Relaxed point defects in Zn2Al3InSe8 (P1)

Each is one defect in a periodic cell, named by the atoms that it adds and removes. Nearby atoms may have rearranged, and its site needn't be the most stable one. Unless it was free, the lattice is the bulk crystal's, which may come from another functional.

One interstitial In atom (Al12In5Se32Zn8, charge +3), relaxed in r2SCAN+rVV10:
57
Lattice="7.8372 -6.7902 6.4448 -7.8431 -6.7969 -6.4447 7.8521 -6.7901 -6.4629" pbc="T T T"
Se -1.856 -11.486 -10.47
Se 1.933 -11.378 -10.409
Se -0.005 -12.328 -7.405
Se 3.975 -12.601 -7.284
Se 5.615 -15.908 -7.179
Se 5.676 -9.074 -7.217
Se 2.258 -8.997 -7.222
Se -2.226 -9.105 -7.149
Al 5.855 -11.334 -6.611
Zn 2.028 -11.322 -6.455
Al 5.901 -18.155 -6.437
Al -1.977 -11.38 -6.45
In 0.008 -8.179 -6.346
Se 3.884 -14.701 -4.155
Se 3.878 -7.892 -4.159
Se 5.747 -11.305 -4.112
Se 10.003 -11.245 -4.074
Se -3.927 -7.905 -4.137
Se -1.862 -11.463 -4.038
Se 1.923 -11.359 -3.982
Se -1.865 -4.677 -4.034
Se 1.931 -4.567 -3.954
Se 7.864 -14.956 -3.927
Se 7.884 -7.857 -3.857
Se 0.034 -7.913 -3.788
Al 3.812 -12.526 -3.16
In 7.882 -12.467 -3.216
Zn -2.007 -9.17 -3.169
Al 2.032 -9.102 -3.179
Al 9.87 -8.938 -3.158
Al -3.899 -5.668 -3.233
Al 3.946 -5.666 -3.236
Zn 5.666 -16.037 -3.135
Al 9.992 -15.947 -3.147
Zn 5.834 -8.94 -3.142
Se -0.007 -12.333 -0.95
Se 0.004 -5.562 -0.889
Se 3.955 -12.605 -0.779
Se 11.838 -12.606 -0.784
Se 2.25 -9.019 -0.79
Se 10.032 -8.966 -0.798
Se 3.985 -5.825 -0.827
Se 2.217 -2.183 -0.819
Se 5.675 -9.06 -0.727
Se 7.862 -12.371 -0.633
In -0.006 -8.034 -0.173
Zn 2.068 -4.491 -0.196
Zn 1.984 -11.304 0.027
Al 5.748 -11.283 0.041
In 0.011 -1.148 0.006
Zn 10.052 -11.2 0.084
In 7.848 -7.9 0.068
Se 3.912 -7.916 2.306
Se 7.875 -7.856 2.647
Zn 5.894 -9.157 3.241
Al 9.83 -9.079 3.243
Al 4.074 -5.746 3.294

One interstitial In atom (Al12In5Se32Zn8, charge +1), relaxed in r2SCAN+rVV10:
57
Lattice="7.8372 -6.7902 6.4448 -7.8431 -6.7969 -6.4447 7.8521 -6.7901 -6.4629" pbc="T T T"
Se -1.904 -11.53 -10.481
Se 1.964 -11.412 -10.408
Al 3.985 -12.413 -9.624
Se -0.026 -12.322 -7.398
Se 2.151 -9.014 -7.272
Se 5.583 -15.891 -7.227
Se 3.975 -12.545 -7.225
Se -2.247 -9.106 -7.163
Se 5.648 -9.073 -7.158
Al -2.002 -11.369 -6.454
Al 5.869 -18.117 -6.437
Zn 2.001 -11.303 -6.421
Al 5.867 -11.322 -6.42
In 7.829 -7.918 -6.438
In -0.055 -8.059 -6.335
Se 10.054 -11.02 -4.253
Se 3.891 -14.679 -4.154
Se 3.871 -7.946 -4.16
Se 7.738 -15.116 -4.066
Se -1.847 -11.505 -4.052
Se -3.894 -7.819 -4.111
Se 6.031 -11.487 -4.005
Se 1.956 -11.394 -3.96
Se -1.892 -4.601 -3.993
Se 1.95 -4.531 -3.945
Se 0.019 -7.96 -3.769
Se 7.838 -7.83 -3.847
Al 3.922 -5.717 -3.251
Zn 5.643 -16.067 -3.157
Al 9.886 -15.94 -3.229
Al 3.968 -12.45 -3.217
Zn -2.041 -9.214 -3.201
Zn 5.855 -9.153 -3.224
Al 2.025 -9.136 -3.188
Al 9.872 -8.883 -3.217
In 9.023 -13.085 -2.715
Se -0.044 -12.317 -0.943
Se -0.046 -5.523 -0.939
Se 2.185 -2.113 -0.861
Se 3.927 -12.566 -0.807
Se 11.815 -12.526 -0.838
Se 2.207 -9.028 -0.804
Se 5.629 -9.028 -0.779
Se 9.996 -8.971 -0.836
Se 3.946 -5.8 -0.845
Se 7.722 -12.286 -0.528
In -0.043 -7.983 -0.19
Zn 2.023 -4.433 -0.25
Zn 1.961 -11.315 0.028
In 7.81 -7.918 0.024
Al 5.66 -11.218 0.086
Zn 9.94 -11.22 0.069
Se 3.919 -7.932 2.298
Se 7.852 -7.858 2.607
Al 9.833 -9.025 3.217
Al 3.957 -5.674 3.205
Zn 5.858 -9.112 3.302

One interstitial In atom (Al12In5Se32Zn8, charge +2, atomic moments summing to 0.6 μB), loosely relaxed in r2SCAN+rVV10:
57
Lattice="7.8372 -6.7902 6.4448 -7.8431 -6.7969 -6.4447 7.8521 -6.7901 -6.4629" pbc="T T T"
Se -1.911 -11.516 -10.468
Se 1.988 -11.417 -10.393
Se -0.005 -12.335 -7.422
Se 3.98 -12.595 -7.275
Se 5.613 -15.918 -7.212
Se 5.678 -9.051 -7.232
Se 2.241 -9.018 -7.221
Se -2.219 -9.114 -7.133
Al 5.821 -11.3 -6.556
Al 5.881 -18.152 -6.429
Al -1.971 -11.388 -6.448
Zn 2.019 -11.335 -6.437
In 0.006 -8.112 -6.361
In 7.865 -7.944 -6.444
Se 3.852 -7.891 -4.152
Se 3.899 -14.692 -4.14
Se 5.613 -11.221 -4.123
Se 10.155 -11.14 -4.096
Se -3.883 -7.879 -4.132
Se 7.845 -15.14 -3.961
Se -1.773 -11.508 -4.042
Se 1.835 -11.388 -3.967
Se -1.84 -4.641 -4.021
Se 1.91 -4.547 -3.954
Se 0.032 -7.915 -3.788
Se 7.891 -7.886 -3.849
In 7.893 -12.483 -3.389
Al 9.966 -15.975 -3.15
Al 3.785 -12.496 -3.176
Zn -1.988 -9.21 -3.202
Al 2.013 -9.126 -3.189
Al 9.918 -8.921 -3.162
Al -3.842 -5.664 -3.216
Al 3.897 -5.673 -3.232
Zn 5.673 -16.058 -3.119
Zn 5.813 -8.941 -3.128
Se -0.004 -12.327 -0.904
Se 3.967 -12.585 -0.789
Se 11.829 -12.595 -0.801
Se 2.252 -9.03 -0.807
Se 10.042 -8.973 -0.795
Se 3.975 -5.819 -0.826
Se -0.005 -5.555 -0.768
Se 2.216 -2.168 -0.831
Se 7.86 -12.367 -0.669
Se 5.676 -9.065 -0.709
In -0.006 -8.061 -0.14
Zn 2.089 -4.464 -0.136
Al 5.796 -11.3 0.041
In 7.855 -7.908 0.049
Zn 2.011 -11.304 0.055
Zn 9.997 -11.23 0.059
Se 3.879 -7.898 2.323
Se 7.877 -7.852 2.628
Zn 5.872 -9.124 3.229
Al 9.835 -9.064 3.236
Al 4.099 -5.704 3.275

Se in place of one Al atom (Al11In4Se33Zn8, charge +1), relaxed in r2SCAN+rVV10:
56
Lattice="7.8372 -6.7902 6.4448 -7.8431 -6.7969 -6.4447 7.8521 -6.7901 -6.4629" pbc="T T T"
Se 1.84 -11.581 -10.459
Se -1.891 -11.429 -10.513
Se -0.017 -12.304 -7.397
Se 3.954 -12.532 -7.297
Se 5.645 -15.86 -7.205
Se -2.181 -9.067 -7.214
Se 5.657 -9.074 -7.209
Se 2.224 -8.936 -7.186
Al 5.853 -18.111 -6.475
In 7.82 -14.707 -6.473
Al -1.992 -11.317 -6.477
Al 5.867 -11.329 -6.492
Zn 2.001 -11.3 -6.44
In -0.053 -7.892 -6.385
Se 3.86 -14.668 -4.162
Se 5.968 -11.467 -4.08
Se -1.883 -11.429 -4.07
Se -3.937 -7.917 -4.145
Se 3.869 -7.894 -4.139
Se -1.934 -4.628 -4.068
Se 1.929 -11.318 -3.979
Se 9.763 -11.326 -4.005
Se 1.915 -4.544 -3.995
Se 7.866 -7.866 -3.872
Se 7.724 -14.488 -3.84
Se 0.039 -7.864 -3.803
Al 3.928 -12.432 -3.254
Al 3.921 -5.626 -3.262
Zn 5.777 -15.919 -3.23
Se 9.813 -15.878 -3.232
Zn -1.984 -9.127 -3.193
Al 2.008 -9.064 -3.154
Zn 5.858 -9.137 -3.23
Al 9.846 -9.057 -3.229
Al -3.905 -5.691 -3.24
Se -0.059 -12.333 -0.971
Se -0.018 -5.52 -0.963
Se 11.79 -12.52 -0.851
Se 7.819 -12.305 -0.936
Se 3.959 -5.742 -0.852
Se 3.954 -12.541 -0.848
Se 5.655 -9.06 -0.776
Se 2.178 -9.007 -0.753
Se 10.036 -8.967 -0.847
Se 2.195 -2.191 -0.831
Zn 1.967 -11.327 -0.031
Al 5.839 -11.307 -0.031
Zn 9.846 -11.244 -0.011
In 7.841 -7.927 -0.009
Zn 2.008 -4.476 -0.013
In -0.004 -1.147 -0.005
Se 4.012 -7.786 2.259
Se 7.868 -7.864 2.587
Al 9.834 -9.067 3.228
Al 3.934 -5.555 3.218
Zn 5.882 -9.128 3.261

Se in place of one In atom (Al12In3Se33Zn8, charge +1), relaxed in r2SCAN+rVV10:
56
Lattice="7.8372 -6.7902 6.4448 -7.8431 -6.7969 -6.4447 7.8521 -6.7901 -6.4629" pbc="T T T"
Se -1.889 -11.432 -10.508
Se 1.911 -11.328 -10.445
Se -0.022 -12.313 -7.401
Se 3.926 -12.532 -7.3
Se 2.178 -8.955 -7.299
Se 5.558 -15.818 -7.186
Se -2.17 -9.052 -7.221
Se 5.691 -9.104 -7.228
Al 5.838 -18.102 -6.463
Al -1.976 -11.305 -6.469
Al 5.811 -11.34 -6.453
Zn 1.983 -11.245 -6.462
In -0.006 -7.929 -6.39
In 7.845 -7.901 -6.447
Se 3.861 -14.668 -4.139
Se 5.943 -11.454 -4.062
Se -1.898 -11.414 -4.056
Se -3.968 -7.875 -4.14
Se 3.907 -7.868 -4.145
Se -1.902 -4.656 -4.063
Se 1.91 -11.312 -3.984
Se 9.762 -11.344 -3.986
Se 1.911 -4.555 -3.985
Se 7.865 -14.669 -3.917
Se 7.871 -7.869 -3.852
Se 0.024 -7.876 -3.795
Al 3.903 -12.422 -3.253
Zn 5.791 -15.926 -3.231
Al 9.892 -15.857 -3.241
Zn -2.031 -9.114 -3.206
Zn 5.856 -9.137 -3.232
Al 9.85 -9.066 -3.229
Al 2.031 -9.049 -3.216
Al -3.931 -5.63 -3.248
Al 3.927 -5.622 -3.25
Se 7.803 -12.343 -0.965
Se 11.812 -12.54 -0.85
Se -0.04 -12.278 -0.949
Se -0.028 -5.564 -0.923
Se 3.918 -12.543 -0.843
Se 5.636 -9.089 -0.778
Se 10.044 -9.014 -0.837
Se 2.292 -8.936 -0.785
Se 3.968 -5.728 -0.84
Se 2.166 -2.216 -0.83
Zn 1.99 -11.265 0.002
Al 5.833 -11.344 -0.029
Zn 9.829 -11.303 -0.015
Se 0.002 -7.967 -0.005
In 7.836 -7.929 -0.013
Zn 2.036 -4.485 0.028
Se 3.907 -7.871 2.31
Se 7.857 -7.868 2.588
Zn 5.853 -9.138 3.22
Al 9.821 -9.07 3.225
Al 3.932 -5.622 3.201

Zn in place of one Se atom (Al12In4Se31Zn9, charge +2), relaxed in r2SCAN+rVV10:
56
Lattice="7.8372 -6.7902 6.4448 -7.8431 -6.7969 -6.4447 7.8521 -6.7901 -6.4629" pbc="T T T"
Se -1.856 -11.47 -10.487
Se 1.866 -11.325 -10.511
Se 3.927 -12.571 -7.356
Se -0.026 -12.323 -7.398
Se 2.164 -8.948 -7.449
Se 5.66 -9.17 -7.267
Se -2.231 -9.086 -7.181
Se 5.842 -15.804 -7.024
Al 5.89 -11.429 -6.622
Al 5.898 -18.088 -6.471
Zn 2.023 -11.248 -6.53
Al -1.998 -11.357 -6.448
In 0 -8.087 -6.402
In 8.007 -14.768 -5.76
Se 3.809 -14.694 -4.217
Se 3.87 -7.938 -4.172
Se 5.89 -11.477 -4.138
Se 9.872 -11.354 -4.094
Se -3.954 -7.934 -4.112
Se -1.916 -4.703 -4.134
Se -1.891 -11.369 -4.032
Se 1.93 -11.301 -4.043
Se 1.923 -4.604 -4.025
Se 0.029 -7.854 -3.851
Se 7.859 -7.903 -3.908
Zn 7.923 -12.726 -3.451
Al 9.885 -15.831 -3.389
Al 3.942 -5.703 -3.275
Al -3.967 -5.649 -3.301
Al 3.835 -12.483 -3.246
Zn 5.841 -9.086 -3.228
Al 9.828 -9.039 -3.217
Zn 5.383 -16.133 -3.117
Al 1.976 -9.057 -3.137
Zn -1.96 -9.065 -3.039
Se -0.047 -12.365 -0.982
Se 7.829 -12.428 -0.963
Se 3.925 -12.618 -0.867
Se 10.046 -9.024 -0.853
Se 3.976 -5.8 -0.867
Se 2.172 -2.25 -0.873
Se 11.853 -12.562 -0.838
Se 5.668 -9.104 -0.802
Se 2.165 -8.994 -0.759
Se -0.007 -5.789 -0.835
Zn 1.973 -4.556 -0.21
Al 5.784 -11.35 -0.09
Zn 1.966 -11.294 -0.083
In -0.03 -1.181 -0.052
Zn 9.935 -11.291 -0.032
In 7.848 -7.946 -0.028
Se 3.939 -7.871 2.242
Se 7.834 -7.88 2.565
Zn 5.864 -9.198 3.187
Al 9.765 -9.119 3.191
Al 4.03 -5.684 3.234

Zn in place of one Se atom (Al12In4Se31Zn9, charge +4), relaxed in r2SCAN+rVV10:
56
Lattice="7.8372 -6.7902 6.4448 -7.8431 -6.7969 -6.4447 7.8521 -6.7901 -6.4629" pbc="T T T"
Se -1.882 -11.4 -10.456
Se 1.915 -11.543 -10.444
Al 3.935 -12.528 -9.586
Se -0.023 -12.288 -7.345
Se 2.21 -9.002 -7.289
Se 5.624 -15.85 -7.176
Se 3.95 -12.585 -7.203
Se 5.641 -9.079 -7.226
Se -2.181 -9.019 -7.142
Al 5.864 -18.089 -6.415
Zn 2.043 -11.279 -6.385
Al 5.826 -11.326 -6.435
Al -1.908 -11.229 -6.379
In 0.018 -7.892 -6.39
In 7.817 -7.904 -6.421
In 7.719 -14.657 -6.345
Se 3.877 -14.658 -4.144
Se -3.959 -7.933 -4.102
Se -1.808 -11.454 -3.984
Se 5.977 -11.514 -4.044
Se -1.905 -4.815 -4.026
Se 1.863 -4.494 -3.953
Se 1.898 -11.383 -3.95
Se 9.692 -11.3 -3.916
Se 7.865 -14.64 -3.759
Se 3.914 -7.897 -3.791
Se 0.039 -7.802 -3.801
Se 7.835 -7.771 -3.826
Zn 6.043 -9.254 -3.259
Al 3.895 -5.489 -3.29
Zn 5.76 -15.865 -3.162
Al 3.927 -12.435 -3.216
Zn -1.952 -9.067 -3.161
Al 1.888 -9.138 -3.213
Al 9.786 -8.976 -3.179
Al 11.801 -11.703 -3.022
Al 9.222 -16.346 -2.949
Zn 3.962 -7.854 -1.149
Se -0.085 -12.324 -0.953
Se 7.827 -12.311 -0.945
Se -0.033 -5.515 -0.903
Se 3.945 -12.588 -0.813
Se 11.782 -12.511 -0.825
Se 1.978 -9.14 -0.772
Se 10.07 -8.953 -0.8
Se 3.913 -5.493 -0.813
Se 2.198 -2.128 -0.756
Se 5.907 -9.178 -0.747
Zn 1.966 -11.474 0.024
Al 5.841 -11.452 0.041
Zn 9.795 -11.223 0.028
In 7.982 -7.838 0.131
Zn 1.845 -4.352 0.093
Se 7.863 -7.826 2.704
Al 9.879 -9.013 3.295
Zn 6.424 -9.556 3.478

Zn in place of one Se atom (Al12In4Se31Zn9, charge -2), loosely relaxed in r2SCAN+rVV10:
56
Lattice="7.8372 -6.7902 6.4448 -7.8431 -6.7969 -6.4447 7.8521 -6.7901 -6.4629" pbc="T T T"
Se -1.942 -11.249 -10.503
Se 1.958 -11.152 -10.439
Se -0.041 -12.36 -7.395
Se 5.723 -15.84 -7.31
Se 3.975 -12.561 -7.335
Se 5.678 -9.085 -7.226
Se -2.327 -9.152 -7.053
Se 2.338 -9.074 -7.122
In -0.005 -8.119 -6.691
Al 5.843 -18.02 -6.469
Al 5.9 -11.354 -6.543
In 7.845 -7.917 -6.462
Al -2.019 -11.379 -6.432
Zn 2.014 -11.353 -6.441
In 7.834 -14.621 -6.029
Se 3.705 -14.646 -4.221
Se 5.92 -11.49 -4.114
Se -4.005 -7.862 -4.134
Se 3.929 -7.857 -4.143
Se -1.899 -4.703 -4.1
Se -1.842 -11.45 -4.033
Se 9.824 -11.375 -4.035
Se 1.896 -11.325 -3.979
Se 0.033 -7.884 -4.036
Se 1.916 -4.576 -4.01
Se 7.861 -7.931 -3.861
Zn 7.821 -14.574 -3.431
Al 3.87 -12.449 -3.278
Zn -1.95 -9.101 -3.253
Al -3.981 -5.593 -3.278
Al 3.977 -5.597 -3.269
Zn 5.748 -15.586 -3.154
Zn 5.82 -9.178 -3.246
Al 9.857 -9.098 -3.241
Al 1.977 -9.025 -3.247
Al 9.941 -15.606 -3.11
Se -0.04 -5.533 -1.054
Se 7.82 -12.392 -1.017
Se 3.923 -12.551 -0.868
Se -0.028 -12.299 -0.872
Se 10.028 -9.035 -0.853
Se 2.115 -8.94 -0.909
Se 3.938 -5.781 -0.858
Se 11.827 -12.542 -0.848
Se 5.653 -9.13 -0.788
Se 2.167 -2.216 -0.849
Al 5.855 -11.389 -0.07
Zn 1.94 -4.527 -0.073
Zn 9.833 -11.337 -0.043
Zn 2.012 -11.158 -0.004
In 7.83 -7.982 -0.018
Se 4.049 -7.863 2.297
Se 7.832 -7.906 2.587
Zn 5.877 -9.2 3.235
Al 9.788 -9.094 3.216
Al 3.999 -5.651 3.205

Zn in place of one Se atom (Al12In4Se31Zn9, charge -4), loosely relaxed in r2SCAN+rVV10:
56
Lattice="7.8372 -6.7902 6.4448 -7.8431 -6.7969 -6.4447 7.8521 -6.7901 -6.4629" pbc="T T T"
Se -1.919 -11.394 -10.533
Se 1.956 -11.372 -10.53
Al 3.903 -12.605 -9.602
Se -0.14 -12.114 -7.394
Se 2.187 -9.145 -7.262
Se 5.521 -15.818 -7.24
Zn 3.935 -12.722 -7.203
Se 5.597 -9.292 -7.209
Se -2.222 -8.953 -7.214
Al 5.818 -18.062 -6.503
Al -2.043 -11.209 -6.468
Zn 2.061 -11.572 -6.394
Al 5.877 -11.612 -6.393
In 0.074 -7.918 -6.401
In 7.719 -7.986 -6.343
Se -3.989 -7.996 -4.324
Se 3.892 -14.62 -4.159
Se -1.929 -11.448 -4.06
Se 3.878 -7.849 -4.121
Se -1.949 -4.723 -4.123
Se 9.797 -11.354 -3.972
Se 1.954 -4.501 -4
Se 7.913 -14.722 -3.946
Se 6.005 -11.391 -3.927
Se 1.864 -11.295 -3.85
Se 0.006 -7.915 -3.705
Se 7.892 -7.921 -3.609
Al 3.927 -12.355 -3.29
Zn 5.878 -15.851 -3.21
Al 9.829 -15.94 -3.194
Zn -2.098 -9.142 -3.22
Al 9.941 -9.094 -3.171
Al 3.929 -5.599 -3.24
Al 2.021 -9.062 -3.107
Zn 5.795 -9.129 -3.106
Se 3.964 -12.557 -0.877
Se -0.094 -12.29 -0.938
Se 7.865 -12.222 -0.929
Se 0.151 -5.393 -0.876
Se 2.185 -2.079 -0.87
Se 11.812 -12.599 -0.82
Se 2.394 -8.981 -0.769
Se 10.334 -8.954 -0.834
Se 3.951 -5.696 -0.832
Se 5.476 -9.047 -0.696
In 7.878 -7.917 -0.386
In 0.04 -7.946 -0.241
Zn 1.998 -11.276 -0.055
Al 5.829 -11.286 -0.041
Zn 9.905 -11.212 -0.025
Zn 2.086 -4.342 0.03
Se 7.84 -7.96 2.425
Se 3.901 -7.927 2.399
Al 9.814 -8.994 3.208
Al 3.927 -5.686 3.229
Zn 5.916 -9.246 3.28

Zn in place of one Se atom (Al12In4Se31Zn9, charge +3, atomic moments summing to 0.5 μB), loosely relaxed in r2SCAN+rVV10:
56
Lattice="7.8372 -6.7902 6.4448 -7.8431 -6.7969 -6.4447 7.8521 -6.7901 -6.4629" pbc="T T T"
Se 1.962 -11.601 -10.479
Se -1.926 -11.362 -10.461
Al 3.943 -12.54 -9.599
Al 0.972 -9.993 -9.085
Se 0.044 -11.982 -7.468
Se 2.233 -8.947 -7.345
Se 5.649 -15.854 -7.189
Se 3.951 -12.586 -7.205
Se 5.649 -9.118 -7.212
Se -2.231 -8.919 -7.119
Al 5.837 -18.092 -6.419
Al 5.853 -11.367 -6.438
Al -1.914 -11.129 -6.397
In 0.053 -7.894 -6.396
In 7.809 -7.895 -6.439
Zn 2.161 -11.154 -6.327
In 7.734 -14.715 -6.232
Se 3.816 -14.643 -4.168
Se -3.926 -7.938 -4.122
Se -1.842 -11.464 -4.018
Se 5.983 -11.543 -4.041
Se -1.894 -4.816 -4.031
Se 1.855 -4.487 -3.96
Se 1.893 -11.37 -3.931
Se 9.667 -11.34 -3.948
Se 3.922 -7.901 -3.796
Se 0.039 -7.803 -3.8
Se 7.836 -7.781 -3.836
Se 7.875 -14.821 -3.666
Zn 6.059 -9.279 -3.255
Al 9.8 -9.016 -3.254
Al 3.879 -5.497 -3.291
Zn 5.683 -15.81 -3.15
Al 3.921 -12.433 -3.215
Zn -1.93 -9.097 -3.175
Al 1.894 -9.119 -3.196
Al 11.774 -11.439 -2.919
Zn 4.005 -7.869 -1.136
Se -0.088 -12.306 -0.945
Se 7.827 -12.311 -0.949
Se 10.156 -9.023 -0.907
Se -0.025 -5.592 -0.883
Se 3.956 -12.58 -0.82
Se 11.791 -12.55 -0.83
Se 5.96 -9.159 -0.758
Se 2.005 -9.127 -0.763
Se 3.946 -5.494 -0.824
Se 2.178 -2.161 -0.762
Zn 1.978 -11.46 0.024
Al 5.851 -11.427 0.034
Zn 9.81 -11.253 0.02
In 8.108 -7.714 0.038
Zn 1.85 -4.398 0.081
Se 7.833 -7.83 2.693
Al 9.826 -9.002 3.292
Zn 6.402 -9.544 3.467

Zn in place of one Se atom (Al12In4Se31Zn9, charge +1, atomic moments summing to 0.5 μB), loosely relaxed in r2SCAN+rVV10:
56
Lattice="7.8372 -6.7902 6.4448 -7.8431 -6.7969 -6.4447 7.8521 -6.7901 -6.4629" pbc="T T T"
Se -1.858 -11.427 -10.491
Se 1.912 -11.383 -10.528
Se 2.088 -8.947 -7.585
Se -0.035 -12.326 -7.408
Se 3.935 -12.558 -7.347
Se 5.67 -9.195 -7.251
Se -2.223 -9.071 -7.159
Se 5.849 -15.818 -7.05
Al 5.912 -11.454 -6.573
Zn 2.018 -11.213 -6.593
Al 5.881 -18.096 -6.481
In 7.812 -7.967 -6.493
Al -1.992 -11.348 -6.446
In 0.012 -8.015 -6.429
In 8.067 -14.96 -5.746
Se 3.812 -14.679 -4.196
Se 3.908 -7.891 -4.211
Se 5.889 -11.435 -4.107
Se 1.936 -11.298 -4.107
Se -3.912 -7.937 -4.102
Se -1.907 -4.675 -4.108
Se -1.898 -11.392 -4.034
Se 9.819 -11.344 -4.039
Se 1.935 -4.579 -3.999
Se 0.052 -7.856 -3.867
Se 7.879 -7.889 -3.89
Al 9.704 -15.81 -3.558
Zn 7.873 -12.963 -3.398
Al 3.851 -12.443 -3.262
Al -3.938 -5.658 -3.29
Al 3.953 -5.676 -3.262
Al 2.019 -9.062 -3.216
Zn 5.845 -9.079 -3.228
Al 9.854 -9.041 -3.216
Zn 5.428 -16.074 -3.097
Zn -1.925 -9.089 -3.058
Se -0.051 -12.367 -0.977
Se 3.949 -12.621 -0.88
Se 7.822 -12.338 -0.886
Se 2.232 -9.045 -0.873
Se 3.97 -5.774 -0.858
Se 11.834 -12.565 -0.84
Se 5.665 -9.07 -0.794
Se 10.066 -9.002 -0.842
Se 2.151 -2.273 -0.847
Se 0 -5.877 -0.739
Zn 1.989 -11.305 -0.086
Al 5.776 -11.315 -0.059
Zn 1.944 -4.58 -0.132
Zn 9.93 -11.271 -0.009
In 7.857 -7.945 -0.023
Se 3.885 -7.86 2.252
Se 7.819 -7.887 2.575
Zn 5.802 -9.166 3.194
Al 9.765 -9.098 3.216
Al 3.983 -5.669 3.221

Zn in place of one Se atom (Al12In4Se31Zn9, charge -1, atomic moments summing to 0.5 μB), loosely relaxed in r2SCAN+rVV10:
56
Lattice="7.8372 -6.7902 6.4448 -7.8431 -6.7969 -6.4447 7.8521 -6.7901 -6.4629" pbc="T T T"
Se -1.905 -11.332 -10.53
Se 1.942 -11.204 -10.411
Se -0.018 -12.346 -7.404
Se 5.639 -15.871 -7.323
Se 3.983 -12.554 -7.324
Se -2.188 -9.09 -7.157
Se 5.693 -9.055 -7.23
Se 2.363 -9.064 -7.064
Al 5.846 -18.057 -6.51
Al -1.991 -11.346 -6.475
Al 5.894 -11.322 -6.541
In 0.08 -8.05 -6.498
Zn 2.017 -11.359 -6.411
In 7.692 -14.581 -6.162
Se 3.786 -14.649 -4.19
Se -4.006 -7.874 -4.164
Se 5.933 -11.484 -4.11
Se -1.874 -11.435 -4.076
Se 3.909 -7.877 -4.111
Se -1.903 -4.686 -4.098
Se 9.795 -11.379 -4.038
Se 1.933 -4.562 -4.042
Se 1.896 -11.327 -3.947
Se 0.026 -7.863 -3.905
Se 7.861 -7.913 -3.876
Zn 7.868 -14.599 -3.577
Al 3.887 -12.428 -3.256
Zn -1.993 -9.108 -3.261
Al 9.843 -9.093 -3.252
Al -3.965 -5.617 -3.27
Al 3.96 -5.613 -3.272
Zn 5.735 -15.795 -3.203
Zn 5.841 -9.17 -3.236
Al 1.98 -9.037 -3.169
Al 9.921 -15.723 -3.008
Se -0.047 -5.49 -1.08
Se 7.819 -12.414 -1.021
Se 11.819 -12.554 -0.871
Se -0.01 -12.293 -0.897
Se 10.015 -9.012 -0.864
Se 3.953 -5.743 -0.864
Se 2.203 -2.212 -0.859
Se 3.912 -12.528 -0.849
Se 5.641 -9.128 -0.783
Se 2.071 -8.894 -0.822
Al 5.855 -11.385 -0.062
Zn 9.845 -11.312 -0.079
Zn 1.938 -4.515 -0.071
Zn 2.001 -11.142 0.014
In 7.814 -7.97 -0.03
In 0.024 -1.123 -0.014
Se 3.952 -7.894 2.321
Se 7.844 -7.894 2.572
Zn 5.859 -9.171 3.223
Al 9.804 -9.088 3.207
Al 3.97 -5.658 3.181

Zn in place of one Se atom (Al12In4Se31Zn9, charge -3, atomic moments summing to 0.6 μB), loosely relaxed in r2SCAN+rVV10:
56
Lattice="7.8372 -6.7902 6.4448 -7.8431 -6.7969 -6.4447 7.8521 -6.7901 -6.4629" pbc="T T T"
Se -1.921 -11.387 -10.535
Se 1.951 -11.361 -10.52
Al 3.91 -12.589 -9.596
Se -0.161 -12.222 -7.445
Se 5.584 -15.811 -7.268
Zn 3.919 -12.736 -7.193
Se 5.656 -9.293 -7.183
Se 2.177 -9.2 -7.234
Se -2.171 -8.993 -7.201
Al 5.811 -18.057 -6.501
Al -2.034 -11.261 -6.473
In 7.736 -7.978 -6.464
In 0.097 -7.942 -6.454
Zn 2.02 -11.656 -6.377
Al 5.88 -11.64 -6.384
Se -3.96 -7.969 -4.337
Se 3.89 -14.619 -4.148
Se -1.926 -11.446 -4.067
Se 3.887 -7.831 -4.139
Se -1.94 -4.699 -4.126
Se 9.784 -11.352 -3.975
Se 1.939 -4.476 -4.009
Se 6.016 -11.379 -3.926
Se 7.909 -14.676 -3.815
Se 1.853 -11.288 -3.848
Se 0.022 -7.893 -3.826
Se 7.904 -7.902 -3.843
Al 3.929 -12.333 -3.3
Zn -2.063 -9.117 -3.252
Al 9.931 -9.065 -3.253
Al 3.917 -5.589 -3.251
Zn 5.856 -15.864 -3.208
Al 9.833 -15.945 -3.17
Zn 5.839 -9.089 -3.159
Al 2.02 -9.041 -3.15
Se 3.969 -12.548 -0.884
Se -0.087 -12.31 -0.905
Se 7.87 -12.272 -0.916
Se 10.206 -8.91 -0.891
Se 0.13 -5.479 -0.909
Se 11.796 -12.571 -0.824
Se 2.331 -8.971 -0.797
Se 3.932 -5.69 -0.842
Se 2.17 -2.109 -0.828
Se 5.573 -9.041 -0.738
In 7.865 -7.89 -0.095
Zn 2.024 -11.263 -0.042
Al 5.839 -11.292 -0.048
Zn 9.887 -11.183 -0.043
In 0.043 -7.947 -0.035
Zn 2.039 -4.397 0.03
Se 3.895 -7.93 2.408
Se 7.835 -7.879 2.609
Al 9.828 -8.992 3.233
Al 3.924 -5.673 3.224
Zn 5.891 -9.246 3.282
